Relaxed structures from a DFT study of the etch step CH3F(g) → CH3 (on 1 O) + F (on 1 Ti) (CH3F breaking its C-F bond) on bare anatase TiO2(001)

They can include metastable forms and reference structures, such as a clean host or a free molecule. Learned potentials proposed many of the starting structures, and made any amorphous part.

A slab (CFH3O72Ti36), relaxed in r2SCAN+rVV10 with the first 54 atoms held:
113
Lattice="11.3252 0 0 0 11.3252 0 0 0 25" pbc="T T F"
O 3.769 2.027 6
O 7.544 2.027 6
O 11.319 2.027 6
O 3.769 5.802 6
O 7.544 5.802 6
O 11.319 5.802 6
O 3.769 9.577 6
O 7.544 9.577 6
O 11.319 9.577 6
Ti 3.769 3.681 6.552
Ti 7.544 3.681 6.552
Ti 11.319 3.681 6.552
Ti 3.769 7.456 6.552
Ti 7.544 7.456 6.552
Ti 11.319 7.456 6.552
Ti 3.769 11.231 6.552
Ti 7.544 11.231 6.552
Ti 11.319 11.231 6.552
O 1.882 0.134 6.915
O 5.657 0.134 6.915
O 9.432 0.134 6.915
O 1.882 3.909 6.915
O 5.657 3.909 6.915
O 9.432 3.909 6.915
O 1.882 7.684 6.915
O 5.657 7.684 6.915
O 9.432 7.684 6.915
O 3.769 3.637 8.476
O 7.544 3.637 8.476
O 11.319 3.637 8.476
O 3.769 7.412 8.476
O 7.544 7.412 8.476
O 11.319 7.412 8.476
O 3.769 11.187 8.476
O 7.544 11.187 8.476
O 11.319 11.187 8.476
Ti 1.881 3.761 8.87
Ti 5.657 3.761 8.87
Ti 9.432 3.761 8.87
Ti 1.881 7.536 8.87
Ti 5.657 7.536 8.87
Ti 9.432 7.536 8.87
Ti 1.881 11.311 8.87
Ti 5.657 11.311 8.87
Ti 9.432 11.311 8.87
O 1.881 1.839 9.29
O 5.657 1.839 9.29
O 9.432 1.839 9.29
O 1.881 5.614 9.29
O 5.657 5.614 9.29
O 9.432 5.614 9.29
O 1.881 9.389 9.29
O 5.657 9.389 9.29
O 9.432 9.389 9.29
O 1.894 7.508 10.849
O 9.422 7.508 10.849
O 1.931 11.277 10.849
O 9.385 11.277 10.849
O 1.815 3.715 10.87
O 5.659 3.717 10.855
O 9.501 3.715 10.87
O 5.659 7.5 10.86
O 5.659 11.291 10.859
Ti 1.867 1.872 11.262
Ti 5.662 1.878 11.287
Ti 9.448 1.87 11.26
Ti 1.827 5.648 11.302
Ti 5.661 5.647 11.283
Ti 9.487 5.647 11.303
Ti 1.901 9.41 11.256
Ti 5.659 9.426 11.269
Ti 9.413 9.408 11.257
O 11.321 9.317 11.636
O 11.321 1.585 11.665
O 3.745 1.79 11.691
O 7.573 1.792 11.696
O 3.772 5.484 11.67
O 7.545 5.485 11.67
O 11.32 5.591 11.685
O 3.784 9.293 11.663
O 7.531 9.296 11.664
O 5.658 2.032 13.237
O 5.659 5.811 13.24
O 1.907 5.917 13.212
O 9.408 5.916 13.212
O 1.894 9.576 13.2
O 5.655 9.644 13.231
O 9.424 9.578 13.199
O 1.797 2.05 13.276
O 9.519 2.041 13.276
Ti 11.32 9.443 13.549
Ti 11.315 1.538 13.59
Ti 3.759 1.856 13.599
Ti 7.563 1.855 13.608
Ti 3.758 5.591 13.569
Ti 7.56 5.581 13.575
Ti 3.779 9.371 13.588
Ti 7.537 9.378 13.593
Ti 11.318 6.078 13.778
O 7.577 3.913 14.131
O 3.799 7.729 14.139
O 7.516 7.741 14.146
O 3.732 0.214 14.173
O 7.576 0.206 14.167
O 3.726 3.923 14.152
O 0 11.244 14.208
O 11.321 7.902 14.385
O 0.001 5 15.005
F 0.047 2.348 15.504
H 1.78 3.424 15.607
C 1.193 2.79 16.263
H 1.706 1.881 16.571
H 0.783 3.35 17.094

A slab (CFH3O72Ti36), relaxed in r2SCAN+rVV10 with the first 54 atoms held:
113
Lattice="11.3252 0 0 0 11.3252 0 0 0 25" pbc="T T F"
O 3.769 2.027 6
O 7.544 2.027 6
O 11.319 2.027 6
O 3.769 5.802 6
O 7.544 5.802 6
O 11.319 5.802 6
O 3.769 9.577 6
O 7.544 9.577 6
O 11.319 9.577 6
Ti 3.769 3.681 6.552
Ti 7.544 3.681 6.552
Ti 11.319 3.681 6.552
Ti 3.769 7.456 6.552
Ti 7.544 7.456 6.552
Ti 11.319 7.456 6.552
Ti 3.769 11.231 6.552
Ti 7.544 11.231 6.552
Ti 11.319 11.231 6.552
O 1.882 0.134 6.915
O 5.657 0.134 6.915
O 9.432 0.134 6.915
O 1.882 3.909 6.915
O 5.657 3.909 6.915
O 9.432 3.909 6.915
O 1.882 7.684 6.915
O 5.657 7.684 6.915
O 9.432 7.684 6.915
O 3.769 3.637 8.476
O 7.544 3.637 8.476
O 11.319 3.637 8.476
O 3.769 7.412 8.476
O 7.544 7.412 8.476
O 11.319 7.412 8.476
O 3.769 11.187 8.476
O 7.544 11.187 8.476
O 11.319 11.187 8.476
Ti 1.881 3.761 8.87
Ti 5.657 3.761 8.87
Ti 9.432 3.761 8.87
Ti 1.881 7.536 8.87
Ti 5.657 7.536 8.87
Ti 9.432 7.536 8.87
Ti 1.881 11.311 8.87
Ti 5.657 11.311 8.87
Ti 9.432 11.311 8.87
O 1.881 1.839 9.29
O 5.657 1.839 9.29
O 9.432 1.839 9.29
O 1.881 5.614 9.29
O 5.657 5.614 9.29
O 9.432 5.614 9.29
O 1.881 9.389 9.29
O 5.657 9.389 9.29
O 9.432 9.389 9.29
O 1.907 7.505 10.848
O 9.398 7.506 10.846
O 1.864 3.723 10.863
O 5.654 3.719 10.856
O 9.447 3.723 10.863
O 5.653 7.502 10.858
O 1.868 11.277 10.861
O 5.659 11.282 10.857
O 9.443 11.278 10.861
Ti 1.859 1.878 11.286
Ti 5.662 1.875 11.282
Ti 9.458 1.877 11.287
Ti 5.653 5.648 11.27
Ti 1.872 5.651 11.273
Ti 9.428 5.652 11.271
Ti 1.882 9.421 11.269
Ti 5.654 9.426 11.271
Ti 9.421 9.42 11.269
O 11.314 5.577 11.638
O 3.762 1.749 11.678
O 7.559 1.755 11.687
O 11.322 1.751 11.706
O 3.772 5.502 11.66
O 7.532 5.501 11.657
O 3.77 9.305 11.665
O 7.536 9.306 11.665
O 11.316 9.26 11.655
O 5.658 2.022 13.24
O 1.894 5.843 13.207
O 5.653 5.797 13.229
O 9.406 5.855 13.202
O 1.881 9.543 13.224
O 9.424 9.536 13.221
O 5.651 9.581 13.229
O 1.866 2.01 13.264
O 9.459 2.006 13.274
Ti 3.769 1.786 13.588
Ti 7.555 1.793 13.599
Ti 3.765 5.578 13.577
Ti 7.541 5.57 13.579
Ti 11.309 5.681 13.581
Ti 3.769 9.338 13.587
Ti 7.536 9.344 13.592
Ti 11.314 9.324 13.568
Ti 11.322 1.707 13.672
O 11.3 0.014 14.059
O 7.556 3.918 14.143
O 3.781 7.686 14.147
O 3.762 0.136 14.153
O 7.548 0.138 14.154
O 3.742 3.927 14.166
O 11.301 4.075 14.161
O 7.52 7.697 14.154
O 11.316 7.689 14.21
H 1.92 3.353 15.676
F 0.432 1.957 15.798
C 1.248 2.949 16.43
H 0.577 3.713 16.807
H 1.77 2.424 17.226

A slab (CFH3O72Ti36), relaxed in r2SCAN+rVV10 with the first 54 atoms held:
113
Lattice="11.3252 0 0 0 11.3252 0 0 0 25" pbc="T T F"
O 3.769 2.027 6
O 7.544 2.027 6
O 11.319 2.027 6
O 3.769 5.802 6
O 7.544 5.802 6
O 11.319 5.802 6
O 3.769 9.577 6
O 7.544 9.577 6
O 11.319 9.577 6
Ti 3.769 3.681 6.552
Ti 7.544 3.681 6.552
Ti 11.319 3.681 6.552
Ti 3.769 7.456 6.552
Ti 7.544 7.456 6.552
Ti 11.319 7.456 6.552
Ti 3.769 11.231 6.552
Ti 7.544 11.231 6.552
Ti 11.319 11.231 6.552
O 1.882 0.134 6.915
O 5.657 0.134 6.915
O 9.432 0.134 6.915
O 1.882 3.909 6.915
O 5.657 3.909 6.915
O 9.432 3.909 6.915
O 1.882 7.684 6.915
O 5.657 7.684 6.915
O 9.432 7.684 6.915
O 3.769 3.637 8.476
O 7.544 3.637 8.476
O 11.319 3.637 8.476
O 3.769 7.412 8.476
O 7.544 7.412 8.476
O 11.319 7.412 8.476
O 3.769 11.187 8.476
O 7.544 11.187 8.476
O 11.319 11.187 8.476
Ti 1.881 3.761 8.87
Ti 5.657 3.761 8.87
Ti 9.432 3.761 8.87
Ti 1.881 7.536 8.87
Ti 5.657 7.536 8.87
Ti 9.432 7.536 8.87
Ti 1.881 11.311 8.87
Ti 5.657 11.311 8.87
Ti 9.432 11.311 8.87
O 1.881 1.839 9.29
O 5.657 1.839 9.29
O 9.432 1.839 9.29
O 1.881 5.614 9.29
O 5.657 5.614 9.29
O 9.432 5.614 9.29
O 1.881 9.389 9.29
O 5.657 9.389 9.29
O 9.432 9.389 9.29
O 9.407 7.505 10.848
O 1.869 3.724 10.861
O 5.662 3.72 10.856
O 9.447 3.724 10.862
O 1.911 7.504 10.85
O 5.657 7.501 10.858
O 1.873 11.278 10.86
O 5.662 11.281 10.856
O 9.446 11.278 10.859
Ti 1.862 1.876 11.285
Ti 5.665 1.875 11.279
Ti 9.458 1.877 11.283
Ti 5.659 5.648 11.272
Ti 1.879 5.651 11.273
Ti 9.433 5.654 11.273
Ti 1.887 9.421 11.27
Ti 5.66 9.427 11.271
Ti 9.428 9.423 11.27
O 11.32 5.574 11.642
O 3.766 1.753 11.675
O 7.56 1.751 11.682
O 11.322 1.755 11.701
O 3.776 5.498 11.664
O 7.538 5.506 11.661
O 3.775 9.304 11.663
O 7.541 9.305 11.664
O 11.322 9.266 11.654
O 5.663 2.017 13.236
O 1.898 5.829 13.214
O 5.655 5.793 13.233
O 9.415 5.845 13.21
O 9.429 9.549 13.221
O 1.889 9.552 13.224
O 5.657 9.585 13.228
O 1.87 2 13.259
O 9.454 1.997 13.268
Ti 3.773 1.797 13.584
Ti 7.555 1.789 13.597
Ti 3.768 5.558 13.58
Ti 7.546 5.566 13.582
Ti 11.316 5.646 13.582
Ti 3.775 9.337 13.585
Ti 7.542 9.345 13.591
Ti 11.319 9.33 13.57
Ti 11.319 1.733 13.665
O -0.001 0.034 14.079
O 7.558 3.913 14.141
O 11.303 4.021 14.11
O 3.784 7.688 14.144
O 3.763 0.147 14.172
O 7.548 0.136 14.158
O 3.757 3.901 14.154
O 7.529 7.698 14.152
O 11.322 7.697 14.196
F 0.368 2.028 15.829
H 1.855 0.638 15.86
C 1.556 1.519 16.423
H 2.297 2.315 16.36
H 1.309 1.286 17.455
